Relaxed structures from a DFT study of an N dangling bond (backed by three Ga) near the interface of Si3N4 on the polar faces of Al0.25Ga0.75N

They can include metastable forms and reference structures, such as a clean host or a free molecule. Learned potentials proposed many of the starting structures, and made any amorphous part.

A reaction's end (Al20Ga55H23N146Si50), relaxed in r2SCAN:
294
Lattice="11.4786 0 0 -0.4415 11.4701 0 -0.3003 -0.2072 23.7841" pbc="T T T"
H 7.161 10.339 0.006
N 10.194 1.209 0.456
N 0.042 6.633 0.53
N 9.165 4.422 0.682
N 6.984 1.979 0.775
N 3.826 2.705 0.84
N 0.744 3.524 0.837
N 6.079 5.024 0.778
N 10.558 9.685 0.822
N 4.303 11.072 0.778
N 1.631 0.411 0.945
N 3.091 5.802 0.949
N 8.3 7.392 0.873
N 2.115 8.902 0.854
N 5.212 8.042 0.958
N 7.461 10.415 0.971
Ga 8.727 2.521 1.245
Ga 10.073 7.839 1.316
Al 9.24 10.975 1.302
Ga 6.537 0.277 1.434
Ga 3.353 0.887 1.447
Al 0.402 1.679 1.351
Ga 5.688 3.191 1.41
Ga 10.943 4.881 1.398
Ga 7.842 5.656 1.419
Ga 1.782 7.049 1.382
Al 0.83 10.186 1.433
Ga 2.574 4.095 1.461
Al 4.753 6.264 1.465
Ga 7.015 8.582 1.526
Ga 3.89 9.33 1.52
N 8.785 2.517 3.248
N 9.217 10.941 3.218
N 0.352 1.756 3.267
N 10.961 4.849 3.309
N 10.112 7.85 3.3
N 0.857 10.082 3.336
N 6.521 0.21 3.373
N 3.485 0.954 3.389
N 5.655 3.318 3.362
N 2.57 4.055 3.407
N 7.815 5.54 3.369
N 4.815 6.324 3.385
N 1.734 7.114 3.377
N 3.885 9.327 3.439
N 6.934 8.623 3.455
Ga 1.677 0.448 3.926
Ga 10.09 1.242 3.935
Ga 6.994 2.016 3.935
Ga 9.191 4.295 3.944
Al 3.037 5.828 3.93
Ga 8.327 7.344 3.946
Ga 10.539 9.648 3.927
Ga 3.897 2.754 3.991
Ga 0.796 3.521 3.964
Al 6.088 5.057 3.973
Ga -0.039 6.615 3.991
Al 5.212 8.08 4.014
Al 2.129 8.857 4.006
Ga 7.447 10.429 3.963
Ga 4.339 11.146 4.041
N 1.689 0.463 5.897
N 10.093 1.229 5.89
N 6.985 1.959 5.904
N 3.891 2.751 5.933
N 0.77 3.544 5.92
N 9.25 4.3 5.899
N 6.101 5.042 5.862
N 2.992 5.843 5.856
N -0.034 6.558 5.945
N 8.332 7.362 5.901
N 5.185 8.13 5.896
N 2.157 8.853 5.906
N 10.531 9.657 5.882
N 7.418 10.459 5.92
N 4.366 11.132 5.991
Al 6.545 0.214 6.532
Ga 8.759 2.503 6.509
Ga 5.666 3.261 6.534
Ga 2.564 4.052 6.523
Al 10.978 4.803 6.52
Ga 7.871 5.562 6.487
Ga 4.771 6.32 6.516
Al 1.715 7.095 6.494
Ga 10.105 7.875 6.522
Ga 6.976 8.642 6.494
Al 3.889 9.366 6.525
Ga 9.206 10.919 6.539
Ga 3.449 0.966 6.566
Ga 0.379 1.74 6.557
Ga 0.825 10.147 6.55
N 6.534 0.217 8.437
N 10.99 4.792 8.418
N 7.825 5.555 8.429
N 1.724 7.097 8.384
N 6.943 8.627 8.444
N 3.92 9.331 8.416
N 3.419 1.003 8.529
N 0.415 1.702 8.531
N 8.756 2.503 8.454
N 5.629 3.284 8.493
N 2.608 4.007 8.486
N 4.825 6.316 8.477
N 10.104 7.913 8.47
N 0.844 10.194 8.525
N 9.21 10.917 8.493
Ga 9.196 4.314 9.024
Al 6.106 5.035 9.046
Ga -0.043 6.605 9.023
Ga 8.313 7.361 9.009
Al 5.221 8.092 9.025
Ga 10.085 1.237 9.108
Ga 6.979 1.999 9.089
Al 3.896 2.758 9.102
Ga 0.839 3.519 9.131
Ga 3.019 5.816 9.088
Ga 2.151 8.859 9.11
Ga 7.426 10.408 9.078
Ga 4.307 11.136 9.063
Al 1.716 0.456 9.17
Ga 10.556 9.694 9.184
N 6.128 5.004 10.941
N -0.019 6.645 10.948
N 8.342 7.383 10.921
N 5.211 8.089 10.915
N 3.901 2.767 11.003
N 9.192 4.315 10.95
N 2.964 5.843 11.037
N 7.43 10.412 11.043
N 4.261 11.051 11.006
N 1.688 0.458 11.1
N 10.068 1.298 11.054
N 7.038 1.981 11.063
N 0.817 3.498 11.133
N 2.179 8.808 11.08
N 10.558 9.757 11.207
Ga 10.965 4.869 11.521
Ga 6.465 0.167 11.585
Al 8.785 2.581 11.576
Ga 5.67 3.232 11.625
Ga 7.86 5.622 11.577
Ga 4.783 6.275 11.551
Ga 10.097 7.903 11.597
Ga 6.983 8.598 11.559
Al 3.927 9.269 11.602
Ga 3.479 0.972 11.709
Al 0.35 1.711 11.654
Al 1.669 7.072 11.672
Ga 9.13 11.027 11.749
Ga 2.602 4.06 11.778
Ga 0.942 10.119 11.862
H 0.222 1.518 13.233
H 3.753 1.135 13.292
N 6.092 0.002 13.417
N 8.939 2.949 13.384
N 6.979 8.287 13.45
N 10.791 5.204 13.451
N 8.072 5.774 13.496
N 5.006 6.113 13.45
N 1.394 7.152 13.547
N 9.991 7.821 13.493
N 4.057 8.694 13.555
N 5.575 3.146 13.721
N 2.953 4.277 13.654
N 9.019 0.001 13.8
N 1.576 9.832 13.812
H 6.548 3.393 13.938
H -0.017 4.538 13.866
Si 9.145 4.569 13.931
H 4.261 9.63 13.946
Si 8.394 7.418 14.001
Si 5.488 7.621 14.038
Si -0.215 6.844 14.11
Si 4.556 4.658 14.205
H 0.44 2.657 14.288
Si 2.383 8.345 14.311
H 9.319 10.975 14.348
Si 5.594 1.342 14.432
Si 6.955 11.187 14.479
Si 8.833 1.724 14.561
N 0.551 3.39 15.003
N 7.253 1.387 15.138
Si 2.173 3.899 15.114
Si 0.896 10.607 15.101
N 1.524 0.81 15.365
N 10.669 10.653 15.525
N 9.199 4.325 15.601
N 3.371 2.74 15.704
N 8.464 7.859 15.712
N 4.655 0.463 15.766
N 10.09 1.841 15.766
N 5.688 7.657 15.753
N 6.59 10.182 15.788
N 4.712 4.839 15.939
N -0.383 6.795 15.865
Si 10.613 3.462 16.023
N 2.805 8.049 16.005
Si -0.101 0.816 16.124
Si 3.021 1.178 16.134
H 9.043 5.123 16.203
N 1.953 5.256 16.241
Si 7.035 8.593 16.286
Si 9.807 7.588 16.743
Si 4.369 7.931 16.744
N 1.285 10.029 16.747
Si 4.542 3.348 16.83
Si 5.266 10.868 16.772
H 6.429 2.069 16.918
Si 3.446 5.395 17.047
Si 0.504 5.756 16.996
Si -0.366 10.207 17.143
Si 2.509 9.17 17.446
N 4.246 9.577 17.384
N 11.073 4.215 17.465
N 5.702 2.372 17.574
H 6.804 6.067 17.721
N 2.586 1.35 17.78
N 10.301 8.924 17.787
N -0.148 0.323 17.855
N 9.401 6.442 17.944
N 4.058 6.702 17.949
N 6.85 0.126 18.033
N 3.495 4.005 18.048
N 7.089 8.775 18.003
H 2.021 0.617 18.181
N 0.616 6.755 18.433
H 8.748 2.148 18.496
Si 7.936 5.999 18.658
Si 7.383 10.371 18.721
Si 2.679 2.728 18.782
Si 10.066 3.894 18.906
Si 5.906 1.289 19.007
N 9.643 2.215 18.975
N 8.36 4.442 19.214
Si 10.584 6.513 19.216
N 2.113 8.852 19.188
Si 10.367 0.698 19.272
N 8.986 10.68 19.365
Si 10.126 9.309 19.485
Si 6.509 8.139 19.557
Si 4.278 6.269 19.668
N 4.982 -0.079 19.809
N 1.322 3.027 19.829
Si 1.614 7.27 19.79
N 3.848 2.277 19.937
N 10.945 4.981 19.925
N 5.424 4.894 20.007
N 2.572 5.861 20.125
N 7.508 6.886 20.116
N 4.905 7.932 20.114
N 6.414 2.475 20.235
N 9.914 7.781 20.16
N 6.678 9.756 20.176
Si 7.107 4.051 20.305
N 2.144 0.316 20.362
Si 1.722 10.061 20.435
Si 1.139 4.654 20.469
N -0.024 9.893 20.454
Si 3.777 0.733 20.645
Si 4.898 3.358 20.609
Si 4.772 9.739 20.649
Si 1.129 1.596 20.911
N 10.986 0.947 20.994
H -0.383 10.71 20.965
Si 8.735 7.334 21.297
N 0.715 7.371 21.409
H 0.177 8.237 21.372
N 3.145 9.861 21.533
Si 7.237 10.226 21.742
N 8.346 0.366 21.994
N 7.324 4.354 22.042
N 8.317 8.862 22.128
N 0.787 4.831 22.179
N 9.562 6.039 22.194
N 5.539 10.186 22.243
N 4.051 0.923 22.326
H 7.553 0.92 22.344
N 4.497 3.587 22.262
H 6.035 7.606 22.254
Si 9.814 1.296 22.378
N 1.657 2.289 22.4
N 10.102 3.064 22.37
H 5.212 6 22.366
Si -0.141 6.246 22.509
Si 8.938 4.427 22.704
Si 5.714 4.715 22.82
H 6.539 7.514 22.785
Si 4.038 10.824 22.819
Si 3.408 2.389 22.909
Si 0.369 3.359 22.901
H 8.297 8.61 23.119
H 1.895 8.679 23.617
H 10.303 9.488 23.584
H 4.93 7.874 23.723

A reaction's end (Al20Ga55H23N146Si50), relaxed in r2SCAN:
294
Lattice="11.4786 0 0 -0.4415 11.4701 0 -0.3003 -0.2072 23.7841" pbc="T T T"
H 7.258 10.311 0
N 10.192 1.205 0.461
N 0.043 6.631 0.543
N 9.169 4.416 0.678
N 6.984 1.981 0.782
N 3.824 2.706 0.838
N 0.744 3.522 0.835
N 6.081 5.021 0.779
N 2.119 8.896 0.842
N 10.558 9.678 0.816
N 4.304 11.072 0.773
N 1.632 0.414 0.942
N 3.095 5.798 0.949
N 8.305 7.365 0.928
N 5.219 8.04 0.947
N 7.463 10.415 0.986
Ga 8.737 2.498 1.233
Al 0.4 1.677 1.346
Ga 10.143 7.858 1.336
Al 9.244 10.966 1.299
Ga 6.536 0.273 1.415
Ga 3.356 0.884 1.438
Ga 5.678 3.177 1.409
Ga 10.948 4.873 1.399
Ga 1.79 7.047 1.378
Al 0.831 10.186 1.407
Ga 2.572 4.091 1.457
Ga 7.828 5.564 1.455
Al 4.753 6.262 1.463
Ga 6.978 8.629 1.54
Ga 3.887 9.335 1.509
N 8.786 2.515 3.245
N 9.221 10.937 3.221
N 0.353 1.753 3.264
N 10.96 4.845 3.31
N 10.099 7.841 3.293
N 0.855 10.074 3.32
N 6.524 0.203 3.365
N 3.486 0.951 3.383
N 5.656 3.317 3.361
N 2.57 4.053 3.405
N 7.818 5.544 3.374
N 4.818 6.323 3.381
N 1.732 7.111 3.374
N 6.945 8.611 3.448
N 3.889 9.322 3.431
Ga 1.678 0.443 3.916
Ga 10.092 1.24 3.935
Ga 6.995 2.009 3.929
Al 3.036 5.825 3.929
Ga 10.541 9.65 3.925
Ga 3.895 2.75 3.989
Ga 0.799 3.515 3.964
Ga 9.198 4.284 3.951
Al 6.081 5.052 3.979
Ga -0.036 6.607 3.992
Ga 8.328 7.341 3.977
Al 5.211 8.076 4.013
Al 2.129 8.856 3.999
Ga 7.452 10.433 3.964
Ga 4.341 11.144 4.036
N 1.689 0.459 5.889
N 10.093 1.226 5.888
N 6.985 1.956 5.899
N 3.891 2.749 5.93
N 0.77 3.542 5.919
N 9.249 4.298 5.9
N 6.103 5.04 5.862
N 2.993 5.842 5.852
N -0.035 6.557 5.942
N 8.332 7.359 5.912
N 5.188 8.128 5.893
N 2.158 8.851 5.899
N 10.531 9.651 5.877
N 7.419 10.455 5.917
N 4.366 11.129 5.986
Al 6.545 0.212 6.531
Ga 8.758 2.497 6.511
Ga 5.666 3.256 6.534
Ga 2.565 4.049 6.524
Al 10.979 4.8 6.522
Ga 7.87 5.556 6.497
Ga 4.77 6.318 6.518
Al 1.717 7.094 6.493
Ga 10.11 7.874 6.53
Ga 6.973 8.643 6.503
Al 3.889 9.365 6.523
Ga 0.826 10.145 6.549
Ga 9.207 10.916 6.539
Ga 3.449 0.962 6.563
Ga 0.38 1.736 6.556
N 6.535 0.215 8.434
N 10.99 4.79 8.417
N 7.825 5.553 8.432
N 1.724 7.096 8.381
N 6.943 8.626 8.446
N 3.92 9.329 8.412
N 3.419 1.001 8.525
N 0.415 1.7 8.527
N 8.756 2.502 8.452
N 5.629 3.283 8.491
N 2.609 4.006 8.484
N 4.825 6.315 8.476
N 10.104 7.911 8.471
N 0.844 10.192 8.521
N 9.21 10.915 8.491
Ga 9.197 4.311 9.028
Al 6.105 5.032 9.049
Ga -0.041 6.603 9.026
Ga 8.313 7.36 9.013
Al 5.22 8.091 9.028
Ga 10.085 1.235 9.109
Ga 6.979 1.998 9.091
Al 3.896 2.756 9.102
Ga 0.839 3.516 9.132
Ga 3.019 5.814 9.089
Ga 2.152 8.857 9.111
Ga 7.426 10.408 9.082
Ga 4.307 11.134 9.064
Al 1.715 0.454 9.169
Ga 10.557 9.693 9.188
N 6.127 5.002 10.942
N -0.018 6.643 10.947
N 8.342 7.382 10.921
N 5.21 8.089 10.914
N 3.901 2.765 11.001
N 9.193 4.314 10.95
N 2.964 5.842 11.035
N 7.43 10.412 11.043
N 4.261 11.05 11.004
N 1.685 0.455 11.094
N 10.067 1.297 11.052
N 7.038 1.982 11.062
N 0.816 3.496 11.131
N 2.179 8.807 11.078
N 10.557 9.756 11.207
Ga 10.966 4.868 11.525
Ga 6.464 0.169 11.587
Al 8.785 2.581 11.577
Ga 5.669 3.231 11.629
Ga 7.859 5.622 11.581
Ga 4.782 6.274 11.554
Ga 10.097 7.902 11.599
Ga 6.982 8.598 11.56
Al 3.927 9.269 11.605
Ga 3.475 0.969 11.71
Al 0.349 1.708 11.654
Al 1.669 7.072 11.674
Ga 2.603 4.058 11.78
Ga 9.129 11.027 11.755
Ga 0.942 10.118 11.866
H 0.221 1.514 13.231
H 3.722 1.128 13.288
N 6.093 0.012 13.418
N 8.941 2.95 13.383
N 6.979 8.286 13.448
N 10.792 5.205 13.451
N 8.073 5.774 13.496
N 5.006 6.115 13.45
N 1.394 7.154 13.545
N 9.992 7.821 13.492
N 4.058 8.697 13.553
N 5.576 3.147 13.722
N 2.953 4.279 13.652
N 9.022 0.001 13.799
N 1.574 9.834 13.81
H 6.549 3.398 13.937
H -0.017 4.539 13.87
Si 9.146 4.57 13.934
H 4.261 9.632 13.947
Si 8.395 7.419 14.003
Si 5.488 7.623 14.04
Si -0.214 6.845 14.113
Si 4.555 4.661 14.207
H 0.441 2.656 14.291
Si 2.382 8.347 14.313
Si 5.604 1.348 14.443
H 9.321 10.976 14.351
Si 6.957 11.189 14.479
Si 8.838 1.726 14.562
N 0.55 3.393 15.002
N 7.26 1.39 15.14
Si 2.173 3.902 15.114
Si 0.897 10.61 15.102
N 1.528 0.813 15.365
N 10.671 10.657 15.524
N 9.2 4.326 15.602
N 3.372 2.744 15.703
N 8.465 7.862 15.71
N 4.658 0.471 15.765
N 10.094 1.843 15.764
N 5.689 7.66 15.752
N 6.588 10.183 15.783
N 4.711 4.843 15.939
N -0.382 6.798 15.865
Si 10.614 3.464 16.027
N 2.806 8.051 16.003
Si -0.098 0.818 16.126
Si 3.023 1.183 16.136
H 9.039 5.12 16.208
N 1.952 5.258 16.237
Si 7.036 8.595 16.288
Si 9.807 7.593 16.746
Si 4.37 7.935 16.744
N 1.285 10.032 16.744
Si 4.541 3.353 16.833
Si 5.268 10.872 16.773
H 6.43 2.079 16.922
Si 3.443 5.4 17.047
Si 0.505 5.757 16.997
Si -0.367 10.21 17.145
Si 2.508 9.172 17.447
N 4.244 9.582 17.38
N 11.074 4.216 17.467
N 5.702 2.38 17.577
H 6.808 6.074 17.732
N 2.59 1.357 17.782
N 10.302 8.927 17.787
N -0.142 0.329 17.853
N 9.402 6.44 17.939
N 4.053 6.707 17.947
N 6.852 0.133 18.023
N 3.493 4.011 18.049
N 7.09 8.779 18
H 2.028 0.622 18.184
N 0.62 6.749 18.433
H 8.738 2.153 18.504
Si 7.939 6.017 18.673
Si 7.377 10.374 18.72
Si 2.673 2.736 18.785
Si 10.061 3.897 18.908
Si 5.914 1.29 19.005
N 9.639 2.219 18.971
N 8.358 4.45 19.217
Si 10.583 6.513 19.212
N 2.107 8.855 19.185
Si 10.361 0.698 19.266
N 8.982 10.685 19.345
Si 10.119 9.31 19.492
Si 6.51 8.144 19.563
Si 4.277 6.286 19.669
N 4.982 -0.056 19.804
N 1.308 3.034 19.825
Si 1.611 7.275 19.793
N 10.937 4.984 19.932
N 3.823 2.297 19.959
N 5.421 4.906 20.017
N 2.571 5.868 20.131
N 7.52 6.904 20.122
N 4.901 7.937 20.105
N 6.407 2.487 20.232
N 9.937 7.775 20.153
N 6.648 9.773 20.164
Si 7.101 4.064 20.3
N 2.143 0.323 20.361
Si 1.724 10.067 20.433
Si 1.133 4.661 20.469
N -0.022 9.902 20.45
Si 3.776 0.742 20.646
Si 4.893 3.367 20.607
Si 4.797 9.754 20.648
Si 1.127 1.6 20.904
N 10.985 0.954 20.988
H -0.384 10.708 20.973
Si 8.74 7.435 21.316
N 0.718 7.379 21.422
H 0.176 8.243 21.379
N 3.153 9.873 21.523
Si 7.303 10.167 21.74
N 8.356 0.358 21.974
N 7.325 4.356 22.046
N 8.353 8.885 22.115
N 0.779 4.838 22.184
N 9.547 6.063 22.222
N 5.557 10.184 22.247
N 4.055 0.926 22.33
H 7.542 0.911 22.262
N 4.499 3.592 22.267
Si 9.805 1.29 22.359
N 1.655 2.294 22.397
N 10.1 3.064 22.373
H 5.221 6.003 22.383
H 6.056 7.305 22.389
Si -0.154 6.253 22.504
H 6.491 7.878 22.569
Si 8.946 4.434 22.69
Si 5.722 4.702 22.816
Si 4.059 10.822 22.806
Si 3.406 2.389 22.902
Si 0.366 3.36 22.895
H 1.9 8.669 23.604
H 10.184 9.442 23.575
H 7.968 7.254 23.698
H 4.941 7.888 23.713

A reaction's end (Al20Ga55H23N146Si50), relaxed in r2SCAN:
294
Lattice="11.4786 0 0 -0.4415 11.4701 0 -0.3003 -0.2072 23.7841" pbc="T T T"
H 7.26 10.306 0.002
N 10.193 1.205 0.462
N 0.044 6.631 0.545
N 9.17 4.416 0.68
N 6.984 1.981 0.784
N 3.824 2.705 0.839
N 0.744 3.522 0.836
N 6.082 5.02 0.78
N 2.12 8.896 0.843
N 10.558 9.678 0.817
N 4.305 11.072 0.775
N 1.633 0.414 0.943
N 3.096 5.798 0.95
N 8.306 7.365 0.93
N 5.22 8.04 0.949
N 7.464 10.414 0.987
Ga 8.738 2.498 1.235
Al 0.401 1.677 1.348
Ga 10.144 7.858 1.337
Al 9.245 10.966 1.3
Ga 6.537 0.272 1.416
Ga 3.357 0.884 1.439
Ga 5.679 3.177 1.41
Ga 10.949 4.873 1.4
Ga 1.791 7.046 1.379
Al 0.832 10.186 1.408
Ga 2.573 4.091 1.458
Ga 7.829 5.564 1.456
Al 4.754 6.262 1.464
Ga 6.979 8.628 1.542
Ga 3.888 9.335 1.511
N 8.787 2.515 3.247
N 9.222 10.937 3.222
N 0.354 1.753 3.266
N 10.961 4.845 3.312
N 10.1 7.841 3.295
N 0.856 10.074 3.321
N 6.525 0.203 3.366
N 3.487 0.951 3.384
N 5.656 3.317 3.363
N 2.571 4.053 3.406
N 7.819 5.544 3.376
N 4.819 6.323 3.382
N 1.733 7.111 3.375
N 6.946 8.61 3.45
N 3.89 9.322 3.432
Ga 1.679 0.443 3.917
Ga 10.093 1.24 3.936
Ga 6.996 2.009 3.93
Al 3.036 5.825 3.93
Ga 10.542 9.65 3.927
Ga 3.896 2.75 3.991
Ga 0.799 3.515 3.965
Ga 9.199 4.283 3.952
Al 6.082 5.052 3.981
Ga -0.036 6.607 3.993
Ga 8.329 7.341 3.979
Al 5.212 8.076 4.015
Al 2.13 8.856 4
Ga 7.453 10.433 3.966
Ga 4.342 11.144 4.037
N 1.69 0.459 5.89
N 10.094 1.226 5.89
N 6.986 1.955 5.901
N 3.892 2.748 5.932
N 0.771 3.542 5.92
N 9.25 4.298 5.901
N 6.104 5.04 5.863
N 2.994 5.842 5.853
N -0.034 6.557 5.943
N 8.333 7.359 5.913
N 5.189 8.128 5.894
N 2.159 8.851 5.901
N 10.532 9.651 5.879
N 7.42 10.454 5.918
N 4.367 11.129 5.987
Al 6.546 0.212 6.532
Ga 8.759 2.497 6.512
Ga 5.667 3.256 6.535
Ga 2.566 4.049 6.525
Al 10.98 4.8 6.523
Ga 7.871 5.556 6.498
Ga 4.771 6.318 6.519
Al 1.718 7.094 6.494
Ga 10.111 7.873 6.532
Ga 6.974 8.643 6.504
Al 3.89 9.365 6.524
Ga 0.827 10.145 6.55
Ga 9.208 10.916 6.541
Ga 3.45 0.962 6.564
Ga 0.381 1.736 6.557
N 6.536 0.215 8.435
N 10.991 4.79 8.418
N 7.826 5.553 8.433
N 1.725 7.096 8.383
N 6.944 8.626 8.448
N 3.92 9.329 8.413
N 3.42 1.001 8.526
N 0.416 1.7 8.528
N 8.757 2.502 8.454
N 5.63 3.283 8.492
N 2.609 4.005 8.485
N 4.826 6.315 8.477
N 10.105 7.911 8.473
N 0.845 10.192 8.523
N 9.211 10.915 8.492
Ga 9.198 4.311 9.029
Ga -0.04 6.602 9.027
Ga 8.314 7.359 9.014
Al 5.221 8.091 9.029
Ga 10.086 1.235 9.11
Ga 6.98 1.997 9.092
Al 3.897 2.756 9.104
Ga 0.84 3.516 9.133
Al 6.106 5.032 9.051
Ga 3.019 5.814 9.091
Ga 2.152 8.857 9.113
Ga 7.427 10.408 9.084
Ga 4.308 11.134 9.065
Al 1.716 0.453 9.17
Ga 10.558 9.693 9.19
N 6.128 5.002 10.944
N -0.017 6.643 10.949
N 8.343 7.382 10.923
N 5.21 8.089 10.915
N 3.902 2.765 11.002
N 9.194 4.314 10.951
N 2.964 5.842 11.037
N 7.43 10.412 11.045
N 4.262 11.05 11.005
N 1.686 0.455 11.095
N 10.068 1.297 11.054
N 7.039 1.982 11.063
N 0.817 3.496 11.133
N 2.179 8.807 11.079
N 10.557 9.756 11.208
Ga 10.966 4.868 11.527
Ga 6.464 0.168 11.588
Al 8.786 2.581 11.579
Ga 5.669 3.231 11.63
Ga 7.86 5.621 11.582
Ga 4.783 6.274 11.555
Ga 10.098 7.902 11.601
Ga 6.983 8.598 11.562
Al 3.928 9.269 11.606
Ga 3.475 0.969 11.712
Al 0.351 1.708 11.655
Al 1.67 7.072 11.675
Ga 2.604 4.058 11.781
Ga 9.13 11.027 11.757
Ga 0.943 10.118 11.867
H 0.224 1.512 13.232
H 3.721 1.127 13.289
N 6.094 0.013 13.42
N 8.941 2.95 13.385
N 6.98 8.287 13.449
N 10.793 5.205 13.453
N 8.074 5.774 13.498
N 5.007 6.115 13.452
N 1.395 7.154 13.547
N 9.992 7.821 13.494
N 4.058 8.697 13.555
N 5.576 3.147 13.724
N 2.953 4.279 13.654
N 9.023 0.001 13.8
N 1.574 9.834 13.811
H 6.549 3.398 13.938
H -0.017 4.538 13.872
Si 9.147 4.57 13.935
H 4.261 9.632 13.949
Si 8.396 7.419 14.005
Si 5.489 7.623 14.042
Si -0.213 6.845 14.114
Si 4.556 4.661 14.209
H 0.441 2.657 14.293
Si 2.383 8.347 14.314
Si 5.606 1.349 14.445
H 9.322 10.976 14.352
Si 6.957 11.189 14.481
Si 8.839 1.726 14.564
N 0.551 3.393 15.003
N 7.261 1.39 15.142
Si 2.174 3.902 15.116
Si 0.897 10.61 15.103
N 1.528 0.813 15.366
N 10.671 10.657 15.526
N 9.201 4.326 15.604
N 3.373 2.744 15.704
N 8.466 7.862 15.711
N 4.659 0.471 15.767
N 10.095 1.843 15.766
N 5.689 7.66 15.754
N 6.588 10.183 15.785
N 4.711 4.843 15.941
N -0.381 6.798 15.867
Si 10.615 3.464 16.028
N 2.806 8.051 16.004
Si -0.097 0.818 16.128
Si 3.024 1.183 16.137
H 9.04 5.12 16.21
N 1.953 5.258 16.239
Si 7.037 8.595 16.29
Si 9.808 7.593 16.747
Si 4.37 7.935 16.746
N 1.286 10.032 16.746
Si 4.541 3.353 16.835
Si 5.268 10.872 16.774
H 6.43 2.078 16.923
Si 3.444 5.4 17.048
Si 0.505 5.757 16.999
Si -0.366 10.21 17.146
Si 2.508 9.172 17.448
N 4.244 9.582 17.381
N 11.075 4.217 17.468
N 5.703 2.38 17.578
H 6.808 6.074 17.733
N 2.59 1.357 17.783
N 10.302 8.927 17.788
N -0.142 0.329 17.854
N 9.403 6.44 17.94
N 4.054 6.707 17.948
N 6.853 0.133 18.025
N 7.091 8.779 18.002
N 3.494 4.011 18.05
H 2.029 0.622 18.187
N 0.62 6.749 18.435
H 8.74 2.153 18.502
Si 7.939 6.017 18.674
Si 7.378 10.374 18.721
Si 2.674 2.736 18.787
Si 10.062 3.898 18.91
Si 5.915 1.291 19.007
N 9.64 2.219 18.972
N 8.358 4.45 19.218
Si 10.583 6.513 19.213
N 2.108 8.855 19.186
Si 10.362 0.699 19.268
N 8.983 10.685 19.347
Si 10.12 9.31 19.494
Si 6.511 8.144 19.565
Si 4.278 6.287 19.67
N 4.984 -0.056 19.806
N 1.309 3.034 19.826
Si 1.611 7.275 19.794
N 10.938 4.984 19.934
N 3.824 2.296 19.961
N 5.421 4.906 20.019
N 2.571 5.868 20.132
N 7.521 6.904 20.124
N 4.901 7.936 20.107
N 6.408 2.488 20.233
N 9.937 7.775 20.154
N 6.649 9.773 20.165
Si 7.101 4.065 20.302
N 2.144 0.323 20.362
Si 1.724 10.068 20.434
Si 1.134 4.661 20.471
N -0.022 9.901 20.452
Si 3.776 0.742 20.648
Si 4.894 3.366 20.608
Si 4.798 9.753 20.651
Si 1.127 1.601 20.905
N 10.985 0.954 20.989
H -0.383 10.708 20.975
Si 8.741 7.436 21.318
N 0.719 7.38 21.424
H 0.176 8.244 21.381
N 3.153 9.873 21.524
Si 7.304 10.167 21.742
N 8.357 0.358 21.975
N 7.325 4.357 22.047
N 8.355 8.886 22.116
N 0.779 4.838 22.185
N 9.548 6.063 22.224
N 5.558 10.182 22.249
N 4.055 0.926 22.331
H 7.542 0.911 22.263
N 4.5 3.592 22.268
Si 9.805 1.29 22.36
N 1.656 2.294 22.398
N 10.101 3.064 22.375
H 5.219 6.002 22.386
H 6.066 7.299 22.397
Si -0.154 6.254 22.506
H 6.501 7.873 22.573
Si 8.946 4.435 22.691
Si 5.722 4.701 22.817
Si 4.06 10.822 22.807
Si 3.406 2.388 22.904
Si 0.366 3.361 22.896
H 1.901 8.668 23.606
H 10.184 9.442 23.576
H 7.969 7.254 23.701
H 4.941 7.89 23.714
